Relaxed point defects in LaAcAl4 (P6/mmm)

Each is one defect in a periodic cell, named by the atoms that it adds and removes. Nearby atoms may have rearranged, and its site needn't be the most stable one. Unless it was free, the lattice is the bulk crystal's, which may come from another functional.

One interstitial H atom (Ac3Al12HLa3), relaxed in r2SCAN with the lattice free:
19
Lattice="-6.7363 -3.8892 0 6.7363 -3.8892 0 0 0.0001 9.2083" pbc="T T T"
La -2.274 -3.92 0.042
La 2.213 -3.913 0.042
La -0.037 -0.031 0.042
Al -0.064 -5.196 2.172
Al -4.523 -2.622 2.227
Al 2.213 -1.362 2.172
Al -2.246 -1.307 2.172
Al -0.032 -2.622 2.26
Al 4.458 -2.622 2.26
H -4.523 -2.622 4.047
Ac 2.213 -3.983 4.63
Ac -6.713 -3.886 4.63
Ac -2.334 -3.886 4.63
Al -0.032 -2.622 7.005
Al 4.458 -2.622 7.005
Al -0.038 -5.211 7.056
Al -4.523 -2.622 7.114
Al -2.272 -1.322 7.056
Al 2.213 -1.331 7.056
